Relaxed surfaces of ZnHf4Zr2Sc8N15 (I4/m)

Miller indices refer to the conventional cell with roughly a = 7.1 Å, c = 13.5 Å. A slab's termination, or an adsorbate's site, needn't be the most stable one. Unless it was free, the lattice is the bulk crystal's, which may come from another functional.

A (001) slab (8 Hf, 30 N, 16 Sc, 2 Zn and 4 Zr atoms), relaxed in r2SCAN with the first 20 atoms held:
60
Lattice="7.1299 0 0 0 7.1299 0 0 0 26.2864" pbc="T T F"
Zr 0 0 12.015
N 2.144 0.724 12.027
Sc 4.251 1.443 11.989
N 6.406 2.144 12.027
Sc 1.443 2.879 11.989
N 3.565 3.565 11.989
Sc 5.687 4.251 11.989
N 0.724 4.986 12.027
Sc 2.879 5.687 11.989
N 4.986 6.406 12.027
N 0 0 14.259
Hf 2.153 0.764 14.259
N 4.285 1.377 14.259
Hf 6.366 2.153 14.259
N 1.377 2.845 14.259
Zn 3.565 3.565 14.259
N 5.753 4.285 14.259
Hf 0.764 4.977 14.259
N 2.845 5.753 14.259
Hf 4.977 6.366 14.259
N 3.565 3.565 7.426
N 2.206 0.722 7.485
N 6.408 2.206 7.485
N 0.722 4.924 7.485
N 4.924 6.408 7.485
Hf 4.329 1.412 7.598
Hf 1.412 2.801 7.598
Hf 5.718 4.329 7.598
Hf 2.801 5.718 7.598
Zn 0 0 7.707
N 4.295 1.415 9.685
N 1.415 2.835 9.685
N 5.715 4.295 9.685
N 2.835 5.715 9.685
N 0 0 9.788
Sc 2.122 0.692 9.796
Sc 6.438 2.122 9.796
Zr 3.565 3.565 9.755
Sc 0.692 5.008 9.796
Sc 5.008 6.438 9.796
Zr 0 0 16.504
N 2.15 0.72 16.512
Sc 4.258 1.428 16.516
N 6.41 2.15 16.512
Sc 1.428 2.872 16.516
Sc 5.702 4.258 16.516
N 0.72 4.98 16.512
Sc 2.872 5.702 16.516
N 4.98 6.41 16.512
N 3.565 3.565 16.612
N 0 0 18.739
Sc 2.135 0.701 18.694
N 4.278 1.444 18.747
Sc 6.429 2.135 18.694
N 1.444 2.852 18.747
Zr 3.565 3.565 18.709
N 5.686 4.278 18.747
Sc 0.701 4.994 18.694
N 2.852 5.686 18.747
Sc 4.994 6.429 18.694

A (001) slab (8 Hf, 30 N, 16 Sc, 2 Zn and 4 Zr atoms), relaxed in r2SCAN:
60
Lattice="7.1299 0 0 0 7.1299 0 0 0 26.3005" pbc="T T F"
N 0 0 7.508
Sc 2.111 0.673 7.586
N 4.289 1.423 7.558
Sc 6.457 2.111 7.586
N 1.423 2.841 7.558
Zr 3.565 3.565 7.612
N 5.707 4.289 7.558
Sc 0.673 5.019 7.586
N 2.841 5.707 7.558
Sc 5.019 6.457 7.586
Zn 0 0 9.749
N 3.565 3.565 9.736
N 2.187 0.72 9.753
Hf 4.319 1.422 9.794
N 6.41 2.187 9.753
Hf 1.422 2.811 9.794
Hf 5.708 4.319 9.794
N 0.72 4.943 9.753
Hf 2.811 5.708 9.794
N 4.943 6.41 9.753
N 0 0 12.024
N 4.293 1.413 12.012
N 1.413 2.837 12.012
Zr 3.565 3.565 11.992
N 5.717 4.293 12.012
N 2.837 5.717 12.012
Sc 2.114 0.681 12.05
Sc 6.449 2.114 12.05
Sc 0.681 5.016 12.05
Sc 5.016 6.449 12.05
Zr 0 0 14.309
N 2.152 0.728 14.288
Sc 4.246 1.451 14.25
N 6.402 2.152 14.288
Sc 1.451 2.884 14.25
N 3.565 3.565 14.277
Sc 5.679 4.246 14.25
N 0.728 4.977 14.288
Sc 2.884 5.679 14.25
N 4.977 6.402 14.288
Hf 2.143 0.754 16.507
N 4.285 1.378 16.548
Hf 6.376 2.143 16.507
N 1.378 2.845 16.548
N 5.752 4.285 16.548
Hf 0.754 4.987 16.507
N 2.845 5.752 16.548
Hf 4.987 6.376 16.507
N 0 0 16.564
Zn 3.565 3.565 16.552
Zr 0 0 18.688
N 2.142 0.724 18.743
Sc 4.238 1.454 18.715
N 6.406 2.142 18.743
Sc 1.454 2.892 18.715
Sc 5.676 4.238 18.715
N 0.724 4.988 18.743
Sc 2.892 5.676 18.715
N 4.988 6.406 18.743
N 3.565 3.565 18.793

A (310) slab (20 Hf, 75 N, 40 Sc, 5 Zn and 10 Zr atoms), relaxed in r2SCAN:
150
Lattice="13.1445 0 0 -6.1928 11.5943 0 0 0 24.1169" pbc="T T F"
N 2.329 3.889 7.542
N -1.545 6.22 7.534
N 4.618 7.708 7.542
N 0.737 10.026 7.534
N -6.17 11.58 7.52
Sc 8.126 0.428 7.617
N 3.084 0.728 7.57
N 6.156 1.508 7.558
Sc 1.167 1.942 7.64
N 9.363 2.268 7.619
Sc 4.283 2.717 7.595
N -0.786 3.047 7.571
Sc 10.403 4.225 7.617
N 5.349 4.674 7.603
Sc 0.355 4.994 7.609
N 8.522 5.454 7.558
Sc 6.573 6.536 7.595
N 1.518 6.971 7.562
Zr -3.496 7.315 7.644
Hf -0.357 8.095 7.632
N 7.763 8.531 7.57
Sc 2.714 8.929 7.609
N -2.326 9.276 7.578
Sc 5.789 9.65 7.64
N 3.894 10.853 7.571
Zr -1.148 11.231 7.644
Hf 11.243 1.14 7.693
Zn 7.315 3.495 7.659
Hf 3.457 5.808 7.668
Hf -4.307 10.463 7.714
N -0.391 8.116 9.695
Zn 13.131 0.008 9.778
N 8.119 0.412 9.759
N 11.18 1.178 9.765
Sc 6.177 1.559 9.816
N 1.173 1.946 9.773
Hf 9.227 2.349 9.815
N 4.271 2.717 9.763
Sc -0.749 3.114 9.82
Zr 2.318 3.872 9.835
N 10.414 4.238 9.759
Hf 5.423 4.629 9.807
N 0.372 5.038 9.775
Sc 8.486 5.411 9.816
N 3.484 5.792 9.779
N 6.568 6.547 9.763
N -3.467 7.354 9.756
Zr 4.628 7.725 9.835
N 2.683 8.893 9.775
N 5.788 9.642 9.773
N -4.212 10.407 9.771
Sc 3.852 10.788 9.82
N -1.169 11.187 9.756
Sc 3.083 0.819 9.857
N 7.331 3.486 9.865
Sc -1.541 6.143 9.854
Hf 1.55 6.952 9.861
Sc 7.682 8.489 9.857
Hf -2.295 9.257 9.895
Sc 0.807 10.06 9.854
N 3.083 0.768 12.033
Hf 11.231 1.147 12.016
Sc 1.149 1.948 12.031
N -0.766 3.07 12.047
Hf 3.511 5.776 12.035
N 7.727 8.513 12.033
N -2.326 9.276 12.042
Sc 5.775 9.663 12.031
N 3.883 10.824 12.047
N 13.135 0.005 12.057
Zr 8.125 0.397 12.058
N 6.176 1.568 12.069
N 9.277 2.319 12.058
Sc 4.26 2.69 12.086
Hf 7.323 3.49 12.101
N 2.327 3.87 12.084
Zr 10.43 4.241 12.058
N 5.419 4.632 12.06
Sc 0.355 5.018 12.065
N 8.478 5.408 12.069
N -1.545 6.193 12.058
Sc 6.586 6.569 12.086
N 1.543 6.956 12.075
Sc -3.476 7.315 12.052
N 4.635 7.719 12.084
Zn -0.392 8.116 12.058
Sc 2.692 8.917 12.065
N 0.762 10.039 12.058
Hf -4.294 10.456 12.082
Sc -1.138 11.214 12.052
Hf 1.512 6.975 14.222
Hf 13.131 0.008 14.31
Zr 3.092 0.765 14.282
N 11.223 1.152 14.251
Sc 6.159 1.524 14.297
Hf 9.327 2.289 14.301
N 4.236 2.692 14.344
Sc -0.767 3.078 14.301
Sc 2.327 3.819 14.26
Zn 5.423 4.63 14.339
Sc 8.509 5.444 14.297
N 3.429 5.825 14.346
Sc -1.591 6.172 14.263
N 6.573 6.59 14.344
N -3.467 7.339 14.342
Sc 4.68 7.743 14.26
Zr 7.733 8.507 14.282
Hf -2.333 9.28 14.256
Sc 0.758 10.089 14.263
N -4.267 10.44 14.338
Sc 3.875 10.821 14.301
N -1.155 11.194 14.342
N 8.14 0.399 14.358
N 1.138 1.921 14.354
N 7.374 3.46 14.352
N 10.435 4.226 14.358
N 0.385 5.045 14.361
N -0.392 8.116 14.422
N 2.683 8.878 14.361
N 5.794 9.685 14.354
Hf 7.311 3.498 16.424
Hf 3.523 5.769 16.403
Hf -4.24 10.424 16.449
Sc 8.151 0.413 16.5
Zn 11.239 1.142 16.458
N 6.196 1.591 16.546
Sc 1.127 1.921 16.522
N 9.192 2.37 16.498
Sc 4.243 2.696 16.477
N 2.326 3.91 16.547
Sc 10.428 4.21 16.5
Zr 0.365 5.001 16.472
N 8.468 5.379 16.546
Sc 6.573 6.582 16.477
N 1.543 6.956 16.539
Sc -3.497 7.303 16.508
N 4.598 7.701 16.547
Hf -0.426 8.137 16.485
Zr 2.713 8.917 16.472
Sc 5.788 9.696 16.522
Sc -1.138 11.238 16.508
N -6.132 11.558 16.514
N 3.081 0.749 16.575
N -0.747 3.129 16.559
N 5.386 4.652 16.597
N -1.52 6.206 16.583
N 7.743 8.524 16.575
N -2.302 9.261 16.554
N 0.762 10.012 16.583
N 3.84 10.778 16.559
